Relaxed structures from a DFT study of COOH adsorbed on Ru(0001) precovered with 1.9 (Cp) per nm²

They can include metastable forms and reference structures, such as a clean host or a free molecule. Learned potentials proposed many of the starting structures, and made any amorphous part.

A slab (C16H16O2Ru100), relaxed in rev-vdW-DF2 with the first 50 atoms held:
134
Lattice="13.5531 0 0 -6.7765 11.7373 0 0 0 22.5" pbc="T T F"
Ru 0 1.565 6
Ru 2.711 1.565 6
Ru 5.421 1.565 6
Ru 8.132 1.565 6
Ru 10.842 1.565 6
Ru -1.355 3.912 6
Ru 1.355 3.912 6
Ru 4.066 3.912 6
Ru 6.777 3.912 6
Ru 9.487 3.912 6
Ru -2.711 6.26 6
Ru 0 6.26 6
Ru 2.711 6.26 6
Ru 5.421 6.26 6
Ru 8.132 6.26 6
Ru -4.066 8.607 6
Ru -1.355 8.607 6
Ru 1.355 8.607 6
Ru 4.066 8.607 6
Ru 6.776 8.607 6
Ru -5.421 10.955 6
Ru -2.711 10.955 6
Ru 0 10.955 6
Ru 2.711 10.955 6
Ru 5.421 10.955 6
Ru 1.355 0.782 8.138
Ru 4.066 0.782 8.138
Ru 6.777 0.782 8.138
Ru 9.487 0.782 8.138
Ru 12.198 0.782 8.138
Ru 0 3.13 8.138
Ru 2.711 3.13 8.138
Ru 5.421 3.13 8.138
Ru 8.132 3.13 8.138
Ru 10.843 3.13 8.138
Ru -1.355 5.477 8.138
Ru 1.355 5.477 8.138
Ru 4.066 5.477 8.138
Ru 6.777 5.477 8.138
Ru 9.487 5.477 8.138
Ru -2.711 7.825 8.138
Ru 0 7.825 8.138
Ru 2.711 7.825 8.138
Ru 5.421 7.825 8.138
Ru 8.132 7.825 8.138
Ru -4.066 10.172 8.138
Ru -1.355 10.172 8.138
Ru 1.355 10.172 8.138
Ru 4.066 10.172 8.138
Ru 6.777 10.172 8.138
Ru 4.07 8.607 10.24
Ru -0.009 1.571 10.259
Ru 2.709 1.572 10.265
Ru 5.425 1.555 10.258
Ru 8.124 1.573 10.275
Ru 10.844 1.569 10.281
Ru -1.356 3.913 10.27
Ru 1.35 3.911 10.277
Ru 4.067 3.909 10.28
Ru 6.77 3.913 10.257
Ru 9.488 3.916 10.264
Ru -2.715 6.254 10.277
Ru 0.001 6.262 10.286
Ru 2.708 6.265 10.282
Ru 5.414 6.261 10.283
Ru 8.129 6.261 10.284
Ru -4.064 8.604 10.253
Ru -1.364 8.61 10.271
Ru 1.351 8.61 10.259
Ru 6.781 8.612 10.277
Ru -5.413 10.96 10.261
Ru -2.72 10.95 10.276
Ru -0.001 10.953 10.287
Ru 2.705 10.954 10.284
Ru 5.422 10.96 10.283
Ru 4.096 0.786 12.313
Ru 6.741 0.793 12.33
Ru 9.49 0.783 12.312
Ru 12.203 0.824 12.316
Ru 2.67 3.128 12.321
Ru 0.015 3.151 12.332
Ru -1.309 5.487 12.327
Ru 1.333 5.458 12.326
Ru 6.766 5.522 12.318
Ru -2.677 7.829 12.325
Ru -0.041 7.826 12.327
Ru 2.7 7.829 12.338
Ru 5.456 7.813 12.325
Ru 8.14 7.817 12.324
Ru -1.361 10.178 12.33
Ru 6.785 10.179 12.339
Ru 1.357 0.801 12.424
Ru 5.38 3.139 12.409
Ru 8.13 3.118 12.373
Ru 10.852 3.127 12.439
Ru 4.068 5.467 12.361
Ru 9.506 5.497 12.368
Ru -4.047 10.165 12.41
Ru 1.336 10.187 12.432
Ru 4.063 10.181 12.369
C 4.855 3.781 14.257
C 3.809 8.861 14.424
C 0.556 0.105 14.498
C 1.967 0.371 14.546
C 10.049 2.796 14.549
C 8.595 3.057 14.503
C 10.735 4.055 14.547
C 8.432 4.495 14.459
O 4.342 4.924 14.454
C 9.734 5.135 14.498
C 2.538 8.152 14.468
C 1.49 9.182 14.522
C -5.107 9.775 14.486
C 3.575 10.291 14.491
C 7.113 10.387 14.458
C 2.107 10.478 14.537
C -4.108 10.807 14.538
H 4.749 8.381 14.721
H 7.509 5.001 14.76
H -4.939 8.752 14.832
H -0.196 0.805 14.869
H -1.812 4.204 14.94
H 0.488 8.981 14.903
H 2.397 1.267 14.994
H 10.467 1.883 14.976
H 7.875 2.41 15.007
H 9.898 6.094 14.992
H 2.439 7.183 14.96
H 6.292 9.932 15.016
H -3.121 10.669 14.981
H 4.26 10.975 14.996
H 1.639 11.359 14.979
H 5.375 2.175 15.057
O 5.031 3.037 15.379

A slab (C16H16O2Ru100), relaxed in rev-vdW-DF2 with the first 50 atoms held:
134
Lattice="13.5531 0 0 -6.7765 11.7373 0 0 0 22.5" pbc="T T F"
Ru 0 1.565 6
Ru 2.711 1.565 6
Ru 5.421 1.565 6
Ru 8.132 1.565 6
Ru 10.842 1.565 6
Ru -1.355 3.912 6
Ru 1.355 3.912 6
Ru 4.066 3.912 6
Ru 6.777 3.912 6
Ru 9.487 3.912 6
Ru -2.711 6.26 6
Ru 0 6.26 6
Ru 2.711 6.26 6
Ru 5.421 6.26 6
Ru 8.132 6.26 6
Ru -4.066 8.607 6
Ru -1.355 8.607 6
Ru 1.355 8.607 6
Ru 4.066 8.607 6
Ru 6.776 8.607 6
Ru -5.421 10.955 6
Ru -2.711 10.955 6
Ru 0 10.955 6
Ru 2.711 10.955 6
Ru 5.421 10.955 6
Ru 1.355 0.782 8.138
Ru 4.066 0.782 8.138
Ru 6.777 0.782 8.138
Ru 9.487 0.782 8.138
Ru 12.198 0.782 8.138
Ru 0 3.13 8.138
Ru 2.711 3.13 8.138
Ru 5.421 3.13 8.138
Ru 8.132 3.13 8.138
Ru 10.843 3.13 8.138
Ru -1.355 5.477 8.138
Ru 1.355 5.477 8.138
Ru 4.066 5.477 8.138
Ru 6.777 5.477 8.138
Ru 9.487 5.477 8.138
Ru -2.711 7.825 8.138
Ru 0 7.825 8.138
Ru 2.711 7.825 8.138
Ru 5.421 7.825 8.138
Ru 8.132 7.825 8.138
Ru -4.066 10.172 8.138
Ru -1.355 10.172 8.138
Ru 1.355 10.172 8.138
Ru 4.066 10.172 8.138
Ru 6.777 10.172 8.138
Ru 0.004 10.952 10.243
Ru -0.003 1.559 10.269
Ru 2.71 1.568 10.285
Ru 5.418 1.56 10.285
Ru 8.129 1.565 10.285
Ru 10.855 1.562 10.258
Ru -1.357 3.912 10.267
Ru 1.361 3.913 10.281
Ru 4.059 3.912 10.268
Ru 6.768 3.916 10.287
Ru 9.475 3.914 10.273
Ru -2.708 6.267 10.269
Ru -0.004 6.261 10.287
Ru 2.712 6.257 10.267
Ru 5.415 6.263 10.261
Ru 8.136 6.268 10.266
Ru -4.058 8.616 10.276
Ru -1.353 8.609 10.254
Ru 1.356 8.603 10.286
Ru 4.07 8.602 10.284
Ru 6.779 8.609 10.277
Ru -5.427 10.961 10.272
Ru -2.71 10.951 10.255
Ru 2.717 10.96 10.278
Ru 5.425 10.958 10.256
Ru 1.346 0.775 12.326
Ru 9.503 0.775 12.344
Ru 0.041 3.144 12.32
Ru 2.674 3.14 12.33
Ru 5.409 3.122 12.313
Ru 8.117 3.151 12.32
Ru -1.307 5.474 12.32
Ru 1.342 5.473 12.338
Ru 9.496 5.488 12.346
Ru 0.023 7.806 12.332
Ru 2.663 7.838 12.327
Ru 8.138 7.878 12.319
Ru 1.382 10.145 12.324
Ru -4.106 10.178 12.331
Ru -1.356 10.158 12.34
Ru 4.071 10.156 12.317
Ru 6.8 10.198 12.327
Ru 4.044 0.796 12.426
Ru 6.771 0.787 12.385
Ru 12.21 0.78 12.444
Ru 10.848 3.135 12.357
Ru 4.062 5.473 12.442
Ru 6.776 5.471 12.35
Ru -2.71 7.781 12.422
Ru 5.41 7.843 12.363
C -3.09 7.047 14.277
C 9.889 2.413 14.43
O 9.818 5.953 14.438
C 6.525 6.864 14.433
C -0.25 11.336 14.439
C 11.291 0.533 14.538
C 9.878 0.95 14.466
C 6.221 1.01 14.501
C 4.743 1.127 14.532
C 12.122 1.702 14.545
C 11.248 2.889 14.497
C 4.942 5.134 14.543
C 6.39 5.421 14.485
C 4.231 6.379 14.549
C 5.211 7.478 14.493
C -1.487 10.562 14.459
C -2.583 11.538 14.505
H 9.034 3.029 14.73
H 7.443 7.386 14.721
H 0.702 10.899 14.755
H -2.029 3.85 14.931
H -3.576 11.287 14.883
H 4.821 11.308 14.949
H 9.111 0.411 15.026
H -0.423 1.73 14.96
H 6.872 1.736 14.992
H 4.226 1.974 14.985
H 4.54 4.215 14.968
H 7.136 4.794 14.976
H 3.228 6.505 14.957
H 5.04 8.434 14.991
H -1.555 9.6 14.967
O -2.703 7.656 15.423
H -3 7.087 16.17

A slab (C16H16O2Ru100), relaxed in rev-vdW-DF2 with the first 50 atoms held:
134
Lattice="13.5531 0 0 -6.7765 11.7373 0 0 0 22.5" pbc="T T F"
Ru 0 1.565 6
Ru 2.711 1.565 6
Ru 5.421 1.565 6
Ru 8.132 1.565 6
Ru 10.842 1.565 6
Ru -1.355 3.912 6
Ru 1.355 3.912 6
Ru 4.066 3.912 6
Ru 6.777 3.912 6
Ru 9.487 3.912 6
Ru -2.711 6.26 6
Ru 0 6.26 6
Ru 2.711 6.26 6
Ru 5.421 6.26 6
Ru 8.132 6.26 6
Ru -4.066 8.607 6
Ru -1.355 8.607 6
Ru 1.355 8.607 6
Ru 4.066 8.607 6
Ru 6.776 8.607 6
Ru -5.421 10.955 6
Ru -2.711 10.955 6
Ru 0 10.955 6
Ru 2.711 10.955 6
Ru 5.421 10.955 6
Ru 1.355 0.782 8.138
Ru 4.066 0.782 8.138
Ru 6.777 0.782 8.138
Ru 9.487 0.782 8.138
Ru 12.198 0.782 8.138
Ru 0 3.13 8.138
Ru 2.711 3.13 8.138
Ru 5.421 3.13 8.138
Ru 8.132 3.13 8.138
Ru 10.843 3.13 8.138
Ru -1.355 5.477 8.138
Ru 1.355 5.477 8.138
Ru 4.066 5.477 8.138
Ru 6.777 5.477 8.138
Ru 9.487 5.477 8.138
Ru -2.711 7.825 8.138
Ru 0 7.825 8.138
Ru 2.711 7.825 8.138
Ru 5.421 7.825 8.138
Ru 8.132 7.825 8.138
Ru -4.066 10.172 8.138
Ru -1.355 10.172 8.138
Ru 1.355 10.172 8.138
Ru 4.066 10.172 8.138
Ru 6.777 10.172 8.138
Ru -5.422 10.955 10.248
Ru 0 1.56 10.281
Ru 2.713 1.569 10.28
Ru 5.432 1.552 10.253
Ru 8.126 1.567 10.283
Ru 10.841 1.564 10.285
Ru -1.359 3.918 10.274
Ru 1.356 3.913 10.27
Ru 4.068 3.913 10.254
Ru 6.786 3.908 10.256
Ru 9.487 3.914 10.273
Ru -2.718 6.258 10.269
Ru -0.003 6.264 10.265
Ru 2.711 6.266 10.274
Ru 5.416 6.259 10.286
Ru 8.139 6.258 10.264
Ru -4.071 8.61 10.286
Ru -1.361 8.61 10.273
Ru 1.35 8.605 10.273
Ru 4.059 8.612 10.297
Ru 6.764 8.61 10.266
Ru -2.712 10.957 10.281
Ru 0.002 10.953 10.265
Ru 2.705 10.959 10.275
Ru 5.415 10.963 10.255
Ru 4.095 0.753 12.319
Ru 6.783 0.774 12.343
Ru 9.457 0.797 12.338
Ru 0.007 3.116 12.311
Ru 2.723 3.117 12.311
Ru 8.151 3.085 12.333
Ru 10.818 3.13 12.324
Ru 6.775 5.463 12.33
Ru 2.738 7.849 12.328
Ru -2.709 7.872 12.314
Ru 5.382 7.854 12.337
Ru -4.028 10.179 12.325
Ru -1.361 10.209 12.334
Ru 1.36 10.196 12.332
Ru 4.038 10.165 12.331
Ru 6.76 10.191 12.345
Ru 1.385 0.797 12.418
Ru 12.178 0.811 12.419
Ru 5.404 3.116 12.375
Ru -1.345 5.461 12.358
Ru 1.343 5.488 12.39
Ru 4.061 5.461 12.361
Ru 9.478 5.487 12.429
Ru 0.001 7.844 12.387
Ru 8.134 7.834 12.365
C 4.597 3.522 14.183
O 3.971 4.621 14.379
C 7.104 7.102 14.428
C -0.69 1.227 14.514
C 0.791 1.186 14.518
C 8.382 5.145 14.522
C 0.591 5.186 14.514
C -0.836 5.566 14.47
C 7.012 5.648 14.462
C 9.289 6.255 14.546
C 1.389 6.375 14.524
C -0.86 7.032 14.468
C 0.488 7.537 14.516
C 8.488 7.499 14.506
C 6.764 10.687 14.457
C -5.591 11.54 14.482
C 5.612 11.605 14.489
H 6.261 7.739 14.72
H -1.719 7.625 14.792
H -4.625 11.187 14.85
H 8.629 4.145 14.882
H 0.941 4.236 14.92
H 2.412 6.406 14.897
H 4.635 11.301 14.87
H 5.198 1.947 15
H 1.404 1.96 14.983
H 12.296 2.045 14.962
H -1.58 4.984 15.023
H 6.188 5.152 14.97
H -3.288 6.207 15.024
H -4.728 8.427 14.97
H 0.755 8.496 14.961
H 6.738 9.763 15.041
O 4.714 2.753 15.29

A slab (C16H16O2Ru100), relaxed in rev-vdW-DF2 with the first 50 atoms held:
134
Lattice="13.5531 0 0 -6.7765 11.7373 0 0 0 22.5" pbc="T T F"
Ru 0 1.565 6
Ru 2.711 1.565 6
Ru 5.421 1.565 6
Ru 8.132 1.565 6
Ru 10.842 1.565 6
Ru -1.355 3.912 6
Ru 1.355 3.912 6
Ru 4.066 3.912 6
Ru 6.777 3.912 6
Ru 9.487 3.912 6
Ru -2.711 6.26 6
Ru 0 6.26 6
Ru 2.711 6.26 6
Ru 5.421 6.26 6
Ru 8.132 6.26 6
Ru -4.066 8.607 6
Ru -1.355 8.607 6
Ru 1.355 8.607 6
Ru 4.066 8.607 6
Ru 6.776 8.607 6
Ru -5.421 10.955 6
Ru -2.711 10.955 6
Ru 0 10.955 6
Ru 2.711 10.955 6
Ru 5.421 10.955 6
Ru 1.355 0.782 8.138
Ru 4.066 0.782 8.138
Ru 6.777 0.782 8.138
Ru 9.487 0.782 8.138
Ru 12.198 0.782 8.138
Ru 0 3.13 8.138
Ru 2.711 3.13 8.138
Ru 5.421 3.13 8.138
Ru 8.132 3.13 8.138
Ru 10.843 3.13 8.138
Ru -1.355 5.477 8.138
Ru 1.355 5.477 8.138
Ru 4.066 5.477 8.138
Ru 6.777 5.477 8.138
Ru 9.487 5.477 8.138
Ru -2.711 7.825 8.138
Ru 0 7.825 8.138
Ru 2.711 7.825 8.138
Ru 5.421 7.825 8.138
Ru 8.132 7.825 8.138
Ru -4.066 10.172 8.138
Ru -1.355 10.172 8.138
Ru 1.355 10.172 8.138
Ru 4.066 10.172 8.138
Ru 6.777 10.172 8.138
Ru -0.008 1.572 10.253
Ru 2.709 1.569 10.271
Ru 5.425 1.553 10.257
Ru 8.127 1.573 10.266
Ru 10.845 1.572 10.283
Ru -1.356 3.912 10.274
Ru 1.353 3.913 10.282
Ru 4.069 3.91 10.28
Ru 6.771 3.91 10.256
Ru 9.486 3.912 10.264
Ru -2.712 6.258 10.271
Ru 0.002 6.265 10.284
Ru 2.711 6.273 10.287
Ru 5.41 6.266 10.28
Ru 8.127 6.26 10.284
Ru -4.064 8.601 10.256
Ru -1.364 8.604 10.261
Ru 1.353 8.606 10.262
Ru 4.072 8.613 10.253
Ru 6.779 8.608 10.277
Ru 0.003 10.949 10.284
Ru -5.417 10.957 10.262
Ru -2.724 10.951 10.289
Ru 2.714 10.956 10.284
Ru 5.427 10.961 10.291
Ru 4.104 0.785 12.317
Ru 6.751 0.793 12.33
Ru 9.505 0.769 12.32
Ru 12.18 0.804 12.327
Ru 0.015 3.147 12.33
Ru 2.673 3.127 12.324
Ru 1.333 5.442 12.319
Ru -1.329 5.478 12.32
Ru 6.765 5.525 12.319
Ru -2.701 7.819 12.321
Ru 5.443 7.809 12.325
Ru 8.142 7.811 12.327
Ru -1.381 10.178 12.322
Ru 4.087 10.189 12.334
Ru 6.764 10.166 12.348
Ru 1.354 0.799 12.422
Ru 5.381 3.135 12.408
Ru 8.129 3.108 12.367
Ru 10.849 3.129 12.437
Ru 4.075 5.477 12.365
Ru 9.504 5.495 12.372
Ru -0.013 7.827 12.432
Ru 2.724 7.829 12.379
Ru -4.051 10.17 12.408
Ru 1.346 10.192 12.35
C 4.839 3.758 14.258
C 0.489 0.109 14.51
C 1.905 0.339 14.549
C 8.573 3.095 14.495
C 8.441 4.54 14.455
O 4.322 4.897 14.459
C 9.755 5.149 14.506
C 0.778 7.524 14.549
C 2.245 7.688 14.511
C 0.18 8.827 14.536
C 2.505 9.107 14.459
C -5.234 9.753 14.484
C 1.245 9.84 14.484
C 7.01 10.401 14.478
C -4.201 10.758 14.532
C 10.019 2.806 14.551
C 10.732 4.048 14.554
H 7.527 5.064 14.753
H 8.462 8.72 14.81
H 3.457 9.557 14.759
H -0.25 0.831 14.864
H -1.812 4.17 14.949
H -0.818 9.041 14.92
H 2.359 1.224 14.997
H 10.415 1.875 14.959
H 5.355 2.145 15.045
H 7.841 2.466 15.002
H 9.938 6.109 14.992
H 0.301 6.641 14.974
H 2.93 6.965 14.958
H 6.155 9.956 14.992
H -3.233 10.593 15.006
H 1.149 10.804 14.99
O 5.007 3.004 15.374
